Relaxed structures from a DFT study of an adlayer of NiCp on Si-terminated NiSi2(111)

They can include metastable forms and reference structures, such as a clean host or a free molecule. Learned potentials proposed many of the starting structures, and made any amorphous part.

A slab (C10H10Ni50Si96), relaxed in rev-vdW-DF2 with the first 72 atoms held:
166
Lattice="13.3188 0 0 -6.6594 11.5344 0 0 0 30" pbc="T T F"
Si 2.22 0 6
Si 8.879 0 6
Si -1.11 1.922 6
Si 5.549 1.922 6
Si 2.22 3.845 6
Si 8.879 3.845 6
Si -1.11 5.767 6
Si 5.55 5.767 6
Si -4.44 7.69 6
Si 2.22 7.69 6
Si -1.11 9.612 6
Si 5.55 9.612 6
Ni 4.44 0 6.785
Ni 11.099 0 6.785
Ni 1.11 1.922 6.785
Ni 7.769 1.922 6.785
Ni -2.22 3.845 6.785
Ni 4.44 3.845 6.785
Ni 1.11 5.767 6.785
Ni 7.769 5.767 6.785
Ni -2.22 7.69 6.785
Ni 4.44 7.69 6.785
Ni -5.549 9.612 6.785
Ni 1.11 9.612 6.785
Si 0 0 7.57
Si 6.659 0 7.57
Si 3.33 1.922 7.57
Si 9.989 1.922 7.57
Si 0 3.845 7.57
Si 6.659 3.845 7.57
Si -3.33 5.767 7.57
Si 3.33 5.767 7.57
Si 0 7.69 7.57
Si 6.659 7.69 7.57
Si -3.33 9.612 7.57
Si 3.33 9.612 7.57
Si 4.44 0 9.139
Si 11.099 0 9.139
Si 1.11 1.922 9.139
Si 7.769 1.922 9.139
Si -2.22 3.845 9.139
Si 4.44 3.845 9.139
Si 1.11 5.767 9.139
Si 7.769 5.767 9.139
Si -2.22 7.69 9.139
Si 4.44 7.69 9.139
Si -5.549 9.612 9.139
Si 1.11 9.612 9.139
Ni 0 0 9.924
Ni 6.659 0 9.924
Ni 3.33 1.922 9.924
Ni 9.989 1.922 9.924
Ni 0 3.845 9.924
Ni 6.659 3.845 9.924
Ni -3.33 5.767 9.924
Ni 3.33 5.767 9.924
Ni 0 7.69 9.924
Ni 6.659 7.69 9.924
Ni -3.33 9.612 9.924
Ni 3.33 9.612 9.924
Si 2.22 0 10.709
Si 8.879 0 10.709
Si -1.11 1.922 10.709
Si 5.549 1.922 10.709
Si 2.22 3.845 10.709
Si 8.879 3.845 10.709
Si -1.11 5.767 10.709
Si 5.55 5.767 10.709
Si -4.44 7.69 10.709
Si 2.22 7.69 10.709
Si -1.11 9.612 10.709
Si 5.55 9.612 10.709
Si 0.013 0.023 12.277
Si 6.662 0.002 12.281
Si 3.336 1.936 12.286
Si 10.001 1.927 12.274
Si 0.017 3.855 12.284
Si 6.654 3.857 12.276
Si -3.314 5.792 12.274
Si 3.332 5.769 12.283
Si 0.006 7.703 12.282
Si 6.67 7.693 12.274
Si -3.313 9.622 12.281
Si 3.323 9.623 12.273
Ni 8.89 3.856 13.003
Ni 5.555 9.62 13.003
Ni 2.226 0.006 13.069
Ni 8.881 0.009 13.068
Ni -1.102 1.936 13.072
Ni 5.56 1.929 13.07
Ni 2.228 3.85 13.095
Ni -1.102 5.777 13.067
Ni 5.551 5.778 13.072
Ni -4.43 7.702 13.067
Ni 2.226 7.699 13.068
Ni -1.101 9.617 13.09
Si 11.103 0.005 13.836
Si -2.214 3.852 13.847
Si 7.775 5.773 13.835
Si -5.549 9.614 13.848
Si 4.443 0.007 13.865
Si 1.113 1.923 13.883
Si 7.78 1.931 13.851
Si 4.448 3.85 13.887
Si 1.113 5.776 13.865
Si -2.216 7.693 13.882
Si 4.444 7.696 13.85
Si 1.115 9.618 13.885
Si 8.883 3.862 15.293
Si 5.55 9.628 15.294
Si 2.211 0.006 15.457
Si 8.88 0.01 15.468
Si -1.107 1.937 15.477
Si 5.563 1.944 15.457
Si 2.221 3.863 15.487
Si -1.114 5.776 15.457
Si 5.554 5.785 15.478
Si -4.428 7.703 15.467
Si 2.229 7.71 15.457
Si -1.109 9.631 15.479
Ni 11.109 0.001 16.108
Ni 7.788 1.95 16.146
Ni 11.086 3.853 16.139
Ni 7.784 5.77 16.107
Ni 4.452 7.716 16.144
Ni 7.753 9.616 16.142
Ni 4.439 0.019 16.171
Ni 1.116 1.932 16.209
Ni 4.445 3.857 16.212
Ni 1.111 5.785 16.17
Ni -2.211 7.706 16.206
Ni 1.109 9.626 16.209
Si 6.673 0.043 16.924
Si 3.337 1.93 16.91
Si -0.022 3.862 16.93
Si 3.342 5.807 16.93
Si 0.008 7.697 16.909
Si -3.354 9.628 16.923
Si 0.009 0.038 16.955
Si 10.013 1.878 17.036
Si 6.635 3.868 16.959
Si -3.325 5.817 16.954
Si 6.704 7.656 17.034
Si 3.298 9.646 16.959
Ni 8.858 3.909 17.565
Ni 5.517 9.668 17.565
C 10.157 1.747 19.039
C 6.739 7.457 19.036
H 11.16 1.36 19.26
C 9.851 3.185 19.306
H 6.572 6.393 19.251
C 5.646 8.439 19.306
H 10.621 3.942 19.439
H -4.363 7.678 19.445
H 4.605 8.151 19.436
H 2.197 11.472 19.448
C 8.968 1.021 19.5
C 7.962 8.122 19.498
C 8.517 3.262 19.745
C 6.246 9.632 19.746
C 7.999 1.916 19.866
C 7.671 9.409 19.867
H 8.036 4.155 20.14
H 5.713 10.496 20.141
H 6.98 1.669 20.161
H -4.924 10.166 20.163

A slab (C10H10Ni50Si96), relaxed in rev-vdW-DF2 with the first 72 atoms held:
166
Lattice="13.3188 0 0 -6.6594 11.5344 0 0 0 30" pbc="T T F"
Si 2.22 0 6
Si 8.879 0 6
Si -1.11 1.922 6
Si 5.549 1.922 6
Si 2.22 3.845 6
Si 8.879 3.845 6
Si -1.11 5.767 6
Si 5.55 5.767 6
Si -4.44 7.69 6
Si 2.22 7.69 6
Si -1.11 9.612 6
Si 5.55 9.612 6
Ni 4.44 0 6.785
Ni 11.099 0 6.785
Ni 1.11 1.922 6.785
Ni 7.769 1.922 6.785
Ni -2.22 3.845 6.785
Ni 4.44 3.845 6.785
Ni 1.11 5.767 6.785
Ni 7.769 5.767 6.785
Ni -2.22 7.69 6.785
Ni 4.44 7.69 6.785
Ni -5.549 9.612 6.785
Ni 1.11 9.612 6.785
Si 0 0 7.57
Si 6.659 0 7.57
Si 3.33 1.922 7.57
Si 9.989 1.922 7.57
Si 0 3.845 7.57
Si 6.659 3.845 7.57
Si -3.33 5.767 7.57
Si 3.33 5.767 7.57
Si 0 7.69 7.57
Si 6.659 7.69 7.57
Si -3.33 9.612 7.57
Si 3.33 9.612 7.57
Si 4.44 0 9.139
Si 11.099 0 9.139
Si 1.11 1.922 9.139
Si 7.769 1.922 9.139
Si -2.22 3.845 9.139
Si 4.44 3.845 9.139
Si 1.11 5.767 9.139
Si 7.769 5.767 9.139
Si -2.22 7.69 9.139
Si 4.44 7.69 9.139
Si -5.549 9.612 9.139
Si 1.11 9.612 9.139
Ni 0 0 9.924
Ni 6.659 0 9.924
Ni 3.33 1.922 9.924
Ni 9.989 1.922 9.924
Ni 0 3.845 9.924
Ni 6.659 3.845 9.924
Ni -3.33 5.767 9.924
Ni 3.33 5.767 9.924
Ni 0 7.69 9.924
Ni 6.659 7.69 9.924
Ni -3.33 9.612 9.924
Ni 3.33 9.612 9.924
Si 2.22 0 10.709
Si 8.879 0 10.709
Si -1.11 1.922 10.709
Si 5.549 1.922 10.709
Si 2.22 3.845 10.709
Si 8.879 3.845 10.709
Si -1.11 5.767 10.709
Si 5.55 5.767 10.709
Si -4.44 7.69 10.709
Si 2.22 7.69 10.709
Si -1.11 9.612 10.709
Si 5.55 9.612 10.709
Si 0 0.006 12.287
Si 6.66 0.006 12.287
Si 3.341 1.927 12.278
Si 10 1.927 12.278
Si 0.004 3.856 12.278
Si 6.663 3.856 12.278
Si -3.316 5.792 12.27
Si 3.344 5.792 12.27
Si 0.005 7.704 12.28
Si 6.664 7.704 12.28
Si -3.324 9.624 12.279
Si 3.335 9.624 12.279
Ni 2.238 3.864 13.013
Ni 8.897 3.864 13.013
Ni 2.226 0.009 13.065
Ni 8.885 0.009 13.065
Ni -1.106 1.934 13.073
Ni 5.554 1.934 13.073
Ni -1.106 5.779 13.069
Ni 5.553 5.779 13.069
Ni -4.429 7.701 13.072
Ni 2.23 7.701 13.072
Ni -1.111 9.614 13.077
Ni 5.548 9.614 13.078
Si 1.116 1.93 13.85
Si 7.775 1.93 13.85
Si 1.111 5.774 13.846
Si 7.77 5.774 13.846
Si 4.441 0.009 13.861
Si 11.101 0.009 13.861
Si -2.213 3.85 13.873
Si 4.447 3.85 13.873
Si -2.214 7.692 13.882
Si 4.445 7.692 13.882
Si -5.547 9.62 13.861
Si 1.112 9.62 13.861
Si 2.213 3.863 15.302
Si 8.873 3.863 15.302
Si 2.216 0.014 15.468
Si 8.876 0.014 15.468
Si -1.114 1.934 15.489
Si 5.545 1.934 15.489
Si -1.126 5.761 15.461
Si 5.534 5.761 15.461
Si -4.433 7.705 15.454
Si 2.227 7.705 15.454
Si -1.112 9.617 15.461
Si 5.548 9.617 15.461
Ni 1.118 1.951 16.137
Ni 7.778 1.951 16.137
Ni 1.1 5.786 16.143
Ni 7.759 5.786 16.142
Ni 4.418 3.846 16.178
Ni 11.077 3.846 16.178
Ni -2.222 7.692 16.209
Ni 4.437 7.692 16.209
Ni -5.554 9.622 16.169
Ni 1.106 9.622 16.169
Ni -2.217 11.528 16.152
Ni 4.442 11.529 16.153
Si 0.004 0.032 16.924
Si 6.663 0.032 16.924
Si 0.003 7.703 16.888
Si 6.662 7.703 16.888
Si -3.332 9.63 16.92
Si 3.328 9.63 16.921
Si -0.066 3.858 16.98
Si 6.594 3.858 16.98
Si -3.337 5.819 16.969
Si 3.322 5.818 16.969
Si 3.331 1.877 17.054
Si 9.99 1.877 17.054
Ni 2.167 3.914 17.561
Ni 8.827 3.915 17.561
C 3.438 1.753 19.061
C 10.096 1.754 19.062
H 4.436 1.363 19.299
H 11.094 1.363 19.3
C 3.128 3.191 19.323
C 9.788 3.193 19.323
C 2.244 1.027 19.51
C 8.901 1.03 19.511
H 3.893 3.952 19.462
H 10.554 3.953 19.461
H -4.522 11.478 19.463
H 2.134 11.481 19.465
C 1.789 3.27 19.742
C 8.448 3.273 19.741
C 1.272 1.923 19.864
C 7.93 1.927 19.864
H 1.3 4.165 20.122
H 7.96 4.17 20.12
H 0.252 1.674 20.158
H 6.91 1.68 20.157

A slab (C15H15Ni51Si96), relaxed in rev-vdW-DF2 with the first 72 atoms held:
177
Lattice="13.3188 0 0 -6.6594 11.5344 0 0 0 30" pbc="T T F"
Si 2.22 0 6
Si 8.879 0 6
Si -1.11 1.922 6
Si 5.549 1.922 6
Si 2.22 3.845 6
Si 8.879 3.845 6
Si -1.11 5.767 6
Si 5.55 5.767 6
Si -4.44 7.69 6
Si 2.22 7.69 6
Si -1.11 9.612 6
Si 5.55 9.612 6
Ni 4.44 0 6.785
Ni 11.099 0 6.785
Ni 1.11 1.922 6.785
Ni 7.769 1.922 6.785
Ni -2.22 3.845 6.785
Ni 4.44 3.845 6.785
Ni 1.11 5.767 6.785
Ni 7.769 5.767 6.785
Ni -2.22 7.69 6.785
Ni 4.44 7.69 6.785
Ni -5.549 9.612 6.785
Ni 1.11 9.612 6.785
Si 0 0 7.57
Si 6.659 0 7.57
Si 3.33 1.922 7.57
Si 9.989 1.922 7.57
Si 0 3.845 7.57
Si 6.659 3.845 7.57
Si -3.33 5.767 7.57
Si 3.33 5.767 7.57
Si 0 7.69 7.57
Si 6.659 7.69 7.57
Si -3.33 9.612 7.57
Si 3.33 9.612 7.57
Si 4.44 0 9.139
Si 11.099 0 9.139
Si 1.11 1.922 9.139
Si 7.769 1.922 9.139
Si -2.22 3.845 9.139
Si 4.44 3.845 9.139
Si 1.11 5.767 9.139
Si 7.769 5.767 9.139
Si -2.22 7.69 9.139
Si 4.44 7.69 9.139
Si -5.549 9.612 9.139
Si 1.11 9.612 9.139
Ni 0 0 9.924
Ni 6.659 0 9.924
Ni 3.33 1.922 9.924
Ni 9.989 1.922 9.924
Ni 0 3.845 9.924
Ni 6.659 3.845 9.924
Ni -3.33 5.767 9.924
Ni 3.33 5.767 9.924
Ni 0 7.69 9.924
Ni 6.659 7.69 9.924
Ni -3.33 9.612 9.924
Ni 3.33 9.612 9.924
Si 2.22 0 10.709
Si 8.879 0 10.709
Si -1.11 1.922 10.709
Si 5.549 1.922 10.709
Si 2.22 3.845 10.709
Si 8.879 3.845 10.709
Si -1.11 5.767 10.709
Si 5.55 5.767 10.709
Si -4.44 7.69 10.709
Si 2.22 7.69 10.709
Si -1.11 9.612 10.709
Si 5.55 9.612 10.709
Si 0.007 0.018 12.278
Si 6.667 0.013 12.285
Si 3.342 1.926 12.276
Si 9.998 1.932 12.281
Si 0.007 3.858 12.279
Si 6.66 3.859 12.28
Si -3.318 5.788 12.276
Si 3.34 5.783 12.277
Si 0.006 7.704 12.281
Si 6.668 7.701 12.281
Si -3.322 9.624 12.283
Si 3.327 9.624 12.276
Ni 2.236 3.849 13.024
Ni 8.886 3.865 13.025
Ni 5.545 9.628 13.024
Ni 2.226 0.016 13.069
Ni 8.89 0.004 13.074
Ni -1.102 1.937 13.075
Ni 5.549 1.935 13.076
Ni -1.107 5.78 13.067
Ni 5.554 5.783 13.075
Ni -4.429 7.696 13.074
Ni 2.228 7.703 13.071
Ni -1.103 9.624 13.065
Si 7.772 1.926 13.848
Si 1.115 5.772 13.847
Si -5.546 9.619 13.846
Si 4.442 0.008 13.855
Si 11.105 0.014 13.877
Si 1.114 1.931 13.873
Si -2.215 3.853 13.875
Si 4.449 3.858 13.878
Si 7.766 5.778 13.88
Si -2.214 7.696 13.853
Si 4.444 7.697 13.875
Si 1.115 9.618 13.856
Si 2.227 3.858 15.314
Si 8.883 3.851 15.315
Si 5.563 9.622 15.314
Si -1.102 9.619 15.44
Si 2.225 0.01 15.472
Si 8.897 0.005 15.482
Si -1.099 1.929 15.48
Si 5.55 1.938 15.484
Si -1.103 5.768 15.468
Si 5.554 5.776 15.484
Si -4.435 7.685 15.481
Si 2.234 7.697 15.473
Ni 7.777 1.928 16.146
Ni 1.117 5.776 16.144
Ni -2.206 7.7 16.149
Ni -5.54 9.616 16.143
Ni 1.13 1.945 16.174
Ni 4.429 3.852 16.182
Ni 11.093 3.852 16.175
Ni 7.782 5.763 16.187
Ni 4.456 7.716 16.177
Ni 1.108 9.618 16.153
Ni -2.208 11.531 16.152
Ni 4.454 11.53 16.182
Si 0.001 7.706 16.897
Si -3.311 9.615 16.9
Si 0.001 11.529 16.903
Si 0.065 0.052 16.987
Si 3.348 1.888 17.041
Si 10.02 1.873 16.991
Si 6.603 3.828 17
Si -0.057 3.863 16.983
Si -3.288 5.804 17.045
Si 3.345 5.845 16.989
Si 6.706 7.65 16.993
Si 3.295 9.608 17.046
Ni 8.846 3.78 17.568
Ni 2.178 3.926 17.573
Ni 5.643 9.626 17.571
C 3.478 1.766 19.052
C -3.236 5.978 19.055
C 3.125 9.648 19.056
H 4.488 1.399 19.276
C 3.137 3.195 19.328
C 8.997 4.987 19.325
H -3.403 7.038 19.284
C 4.525 10.098 19.322
H 2.289 10.321 19.288
H -1.018 5.77 19.45
H -4.435 11.458 19.446
C 2.306 1.009 19.503
H 3.889 3.967 19.475
C -2.007 5.315 19.506
H 7.955 5.268 19.461
H 2.204 7.62 19.462
C 3.09 8.253 19.512
H 4.798 11.143 19.458
C 1.8 3.239 19.759
C 9.603 3.794 19.751
C 5.26 8.98 19.753
C 1.315 1.88 19.873
C -2.291 4.026 19.87
C 4.35 7.86 19.877
H 9.076 2.921 20.135
H 6.278 9.005 20.14
H 0.303 1.602 20.168
H -1.563 3.269 20.16
H 1.293 4.12 20.151
H 4.644 6.853 20.172

A slab (C15H15Ni51Si96), relaxed in rev-vdW-DF2 with the first 72 atoms held:
177
Lattice="13.3188 0 0 -6.6594 11.5344 0 0 0 30" pbc="T T F"
Si 2.22 0 6
Si 8.879 0 6
Si -1.11 1.922 6
Si 5.549 1.922 6
Si 2.22 3.845 6
Si 8.879 3.845 6
Si -1.11 5.767 6
Si 5.55 5.767 6
Si -4.44 7.69 6
Si 2.22 7.69 6
Si -1.11 9.612 6
Si 5.55 9.612 6
Ni 4.44 0 6.785
Ni 11.099 0 6.785
Ni 1.11 1.922 6.785
Ni 7.769 1.922 6.785
Ni -2.22 3.845 6.785
Ni 4.44 3.845 6.785
Ni 1.11 5.767 6.785
Ni 7.769 5.767 6.785
Ni -2.22 7.69 6.785
Ni 4.44 7.69 6.785
Ni -5.549 9.612 6.785
Ni 1.11 9.612 6.785
Si 0 0 7.57
Si 6.659 0 7.57
Si 3.33 1.922 7.57
Si 9.989 1.922 7.57
Si 0 3.845 7.57
Si 6.659 3.845 7.57
Si -3.33 5.767 7.57
Si 3.33 5.767 7.57
Si 0 7.69 7.57
Si 6.659 7.69 7.57
Si -3.33 9.612 7.57
Si 3.33 9.612 7.57
Si 4.44 0 9.139
Si 11.099 0 9.139
Si 1.11 1.922 9.139
Si 7.769 1.922 9.139
Si -2.22 3.845 9.139
Si 4.44 3.845 9.139
Si 1.11 5.767 9.139
Si 7.769 5.767 9.139
Si -2.22 7.69 9.139
Si 4.44 7.69 9.139
Si -5.549 9.612 9.139
Si 1.11 9.612 9.139
Ni 0 0 9.924
Ni 6.659 0 9.924
Ni 3.33 1.922 9.924
Ni 9.989 1.922 9.924
Ni 0 3.845 9.924
Ni 6.659 3.845 9.924
Ni -3.33 5.767 9.924
Ni 3.33 5.767 9.924
Ni 0 7.69 9.924
Ni 6.659 7.69 9.924
Ni -3.33 9.612 9.924
Ni 3.33 9.612 9.924
Si 2.22 0 10.709
Si 8.879 0 10.709
Si -1.11 1.922 10.709
Si 5.549 1.922 10.709
Si 2.22 3.845 10.709
Si 8.879 3.845 10.709
Si -1.11 5.767 10.709
Si 5.55 5.767 10.709
Si -4.44 7.69 10.709
Si 2.22 7.69 10.709
Si -1.11 9.612 10.709
Si 5.55 9.612 10.709
Si -0.002 0.016 12.28
Si 6.666 0.007 12.288
Si 3.345 1.95 12.276
Si 10.002 1.923 12.277
Si 0.006 3.852 12.288
Si 6.657 3.861 12.28
Si -3.315 5.795 12.276
Si 3.343 5.767 12.277
Si -0.002 7.706 12.28
Si 6.666 7.697 12.288
Si -3.316 9.612 12.277
Si 3.345 9.639 12.276
Ni 2.237 0.011 13.003
Ni 8.896 3.856 13.003
Ni 2.237 7.701 13.002
Ni 8.892 0.013 13.081
Ni -1.114 1.927 13.085
Ni 5.559 1.937 13.072
Ni 2.232 3.858 13.081
Ni -1.101 5.782 13.072
Ni 5.546 5.771 13.085
Ni -4.427 7.702 13.081
Ni -1.114 9.616 13.085
Ni 5.559 9.627 13.072
Si 1.113 1.926 13.846
Si 7.773 5.771 13.846
Si 1.114 9.616 13.846
Si 4.448 0.009 13.854
Si 11.102 0.003 13.905
Si 7.777 1.932 13.853
Si 4.443 3.848 13.905
Si -2.212 3.853 13.854
Si 1.118 5.777 13.853
Si -2.216 7.693 13.905
Si 4.448 7.698 13.854
Si -5.542 9.622 13.853
Si 2.212 0.025 15.293
Si 8.871 3.869 15.293
Si 2.212 7.714 15.293
Si 8.886 0.011 15.487
Si 5.556 1.916 15.465
Si 12.19 1.927 15.495
Si 2.227 3.855 15.487
Si -1.103 5.761 15.465
Si 5.531 5.772 15.495
Si -4.432 7.7 15.487
Si -1.129 9.616 15.495
Si 5.556 9.606 15.465
Ni 4.414 0.001 16.149
Ni 1.099 1.938 16.142
Ni 7.788 1.948 16.147
Ni 11.073 3.846 16.149
Ni 1.128 5.792 16.147
Ni 7.758 5.783 16.142
Ni 4.414 7.691 16.149
Ni -5.531 9.637 16.147
Ni 1.099 9.628 16.142
Ni 4.45 3.829 16.225
Ni -2.209 7.673 16.225
Ni 4.45 11.518 16.225
Si 6.645 0.032 16.928
Si -0.014 3.877 16.928
Si 6.645 7.722 16.928
Si 13.283 0.007 16.962
Si 3.332 1.97 16.972
Si 6.624 3.852 16.962
Si -3.327 5.815 16.972
Si -0.036 7.697 16.962
Si 3.332 9.659 16.972
Si 10 1.883 17.057
Si 3.34 5.728 17.057
Si -3.319 9.573 17.057
Ni 2.182 0.072 17.564
Ni 8.842 3.917 17.564
Ni 2.182 7.762 17.564
C 10.118 1.782 19.07
C 3.457 5.626 19.07
C -3.202 9.472 19.07
H 11.12 1.402 19.304
C 9.8 3.22 19.326
H 4.459 5.246 19.305
C 3.139 7.063 19.326
H -2.2 9.091 19.304
C -3.52 10.909 19.326
H 3.903 0.136 19.468
C 8.929 1.051 19.52
H 2.162 3.811 19.465
H 10.563 3.982 19.468
C 2.267 4.895 19.519
H 8.823 7.656 19.466
H 3.902 7.825 19.468
C -4.391 8.74 19.519
H 2.165 11.501 19.466
C 8.458 3.291 19.744
C 1.798 7.135 19.744
C -4.861 10.98 19.744
C 7.949 1.941 19.869
C 1.288 5.786 19.868
C -5.371 9.631 19.869
H 1.302 0.339 20.119
H 6.927 1.688 20.148
H 7.962 4.184 20.119
H 0.265 5.533 20.147
H 1.302 8.029 20.119
H 6.926 9.378 20.148

A slab (C15H15Ni51Si96), relaxed in rev-vdW-DF2 with the first 72 atoms held:
177
Lattice="13.3188 0 0 -6.6594 11.5344 0 0 0 30" pbc="T T F"
Si 2.22 0 6
Si 8.879 0 6
Si -1.11 1.922 6
Si 5.549 1.922 6
Si 2.22 3.845 6
Si 8.879 3.845 6
Si -1.11 5.767 6
Si 5.55 5.767 6
Si -4.44 7.69 6
Si 2.22 7.69 6
Si -1.11 9.612 6
Si 5.55 9.612 6
Ni 4.44 0 6.785
Ni 11.099 0 6.785
Ni 1.11 1.922 6.785
Ni 7.769 1.922 6.785
Ni -2.22 3.845 6.785
Ni 4.44 3.845 6.785
Ni 1.11 5.767 6.785
Ni 7.769 5.767 6.785
Ni -2.22 7.69 6.785
Ni 4.44 7.69 6.785
Ni -5.549 9.612 6.785
Ni 1.11 9.612 6.785
Si 0 0 7.57
Si 6.659 0 7.57
Si 3.33 1.922 7.57
Si 9.989 1.922 7.57
Si 0 3.845 7.57
Si 6.659 3.845 7.57
Si -3.33 5.767 7.57
Si 3.33 5.767 7.57
Si 0 7.69 7.57
Si 6.659 7.69 7.57
Si -3.33 9.612 7.57
Si 3.33 9.612 7.57
Si 4.44 0 9.139
Si 11.099 0 9.139
Si 1.11 1.922 9.139
Si 7.769 1.922 9.139
Si -2.22 3.845 9.139
Si 4.44 3.845 9.139
Si 1.11 5.767 9.139
Si 7.769 5.767 9.139
Si -2.22 7.69 9.139
Si 4.44 7.69 9.139
Si -5.549 9.612 9.139
Si 1.11 9.612 9.139
Ni 0 0 9.924
Ni 6.659 0 9.924
Ni 3.33 1.922 9.924
Ni 9.989 1.922 9.924
Ni 0 3.845 9.924
Ni 6.659 3.845 9.924
Ni -3.33 5.767 9.924
Ni 3.33 5.767 9.924
Ni 0 7.69 9.924
Ni 6.659 7.69 9.924
Ni -3.33 9.612 9.924
Ni 3.33 9.612 9.924
Si 2.22 0 10.709
Si 8.879 0 10.709
Si -1.11 1.922 10.709
Si 5.549 1.922 10.709
Si 2.22 3.845 10.709
Si 8.879 3.845 10.709
Si -1.11 5.767 10.709
Si 5.55 5.767 10.709
Si -4.44 7.69 10.709
Si 2.22 7.69 10.709
Si -1.11 9.612 10.709
Si 5.55 9.612 10.709
Si -0.002 0.015 12.278
Si 6.667 0.007 12.29
Si 3.343 1.948 12.275
Si 10.003 1.922 12.277
Si 0.008 3.852 12.286
Si 6.655 3.859 12.278
Si -3.317 5.791 12.278
Si 3.344 5.766 12.276
Si -0.004 7.704 12.281
Si 6.667 7.697 12.288
Si -3.316 9.613 12.278
Si 3.343 9.638 12.278
Ni 2.234 0.011 13.005
Ni 8.89 3.851 13.003
Ni 2.236 7.696 13.001
Ni 8.894 0.014 13.086
Ni -1.11 1.927 13.079
Ni 5.554 1.935 13.07
Ni 2.232 3.857 13.08
Ni -1.103 5.778 13.075
Ni 5.547 5.771 13.085
Ni -4.426 7.702 13.081
Ni -1.113 9.617 13.087
Ni 5.559 9.626 13.071
Si 1.115 1.927 13.849
Si 7.774 5.77 13.846
Si 1.116 9.614 13.845
Si 4.447 0.008 13.854
Si 11.106 0.005 13.904
Si 7.771 1.93 13.852
Si -2.216 3.849 13.854
Si 4.442 3.848 13.903
Si 1.117 5.774 13.856
Si -2.216 7.692 13.907
Si 4.448 7.698 13.85
Si -5.541 9.62 13.854
Si 2.218 0.025 15.296
Si 8.873 3.87 15.294
Si 2.215 7.717 15.292
Si 8.893 0.021 15.497
Si 5.558 1.917 15.465
Si 12.205 1.925 15.484
Si 2.232 3.857 15.485
Si -1.099 5.759 15.465
Si 5.537 5.774 15.494
Si -4.425 7.701 15.488
Si -1.122 9.617 15.499
Si 5.562 9.607 15.463
Ni 4.418 0.001 16.149
Ni 1.107 1.94 16.147
Ni 7.788 1.95 16.147
Ni 11.077 3.842 16.148
Ni 7.766 5.785 16.142
Ni 4.419 7.694 16.144
Ni -5.525 9.637 16.147
Ni 1.106 9.63 16.139
Ni 4.453 3.83 16.22
Ni 1.132 5.793 16.151
Ni -2.202 7.67 16.227
Ni 4.462 11.523 16.222
Si 6.648 0.033 16.935
Si -0.01 3.875 16.924
Si 6.65 7.723 16.927
Si 13.289 0.006 16.965
Si 3.338 1.97 16.974
Si 6.623 3.869 16.965
Si -3.311 5.803 16.969
Si -0.028 7.698 16.964
Si 3.338 9.664 16.967
Si 10.027 1.896 17.053
Si 3.347 5.73 17.055
Si -3.312 9.572 17.055
Ni 2.186 0.071 17.568
Ni 8.837 3.911 17.566
Ni 2.193 7.766 17.564
C 10.043 1.729 19.064
C 3.482 5.634 19.064
C -3.19 9.471 19.067
H 9.878 0.669 19.29
C 8.947 2.712 19.317
H 4.483 5.247 19.294
C 3.179 7.075 19.314
H -2.184 9.099 19.298
C -3.521 10.904 19.331
H 7.907 2.423 19.447
H 8.85 7.642 19.45
H 3.951 7.832 19.439
H 3.895 0.137 19.48
H -1.06 1.959 19.478
C 11.262 2.401 19.528
H 2.176 3.832 19.489
C 2.291 4.916 19.533
C -4.372 8.726 19.512
C 9.542 3.912 19.748
C 1.844 7.163 19.746
C -4.862 10.96 19.75
C 10.965 3.689 19.885
C 1.326 5.819 19.888
C -5.361 9.606 19.866
H 1.293 0.312 20.132
H 9.005 4.78 20.129
H 1.361 8.063 20.122
H 6.938 9.342 20.143
H -1.635 4.452 20.179
H 0.306 5.58 20.185
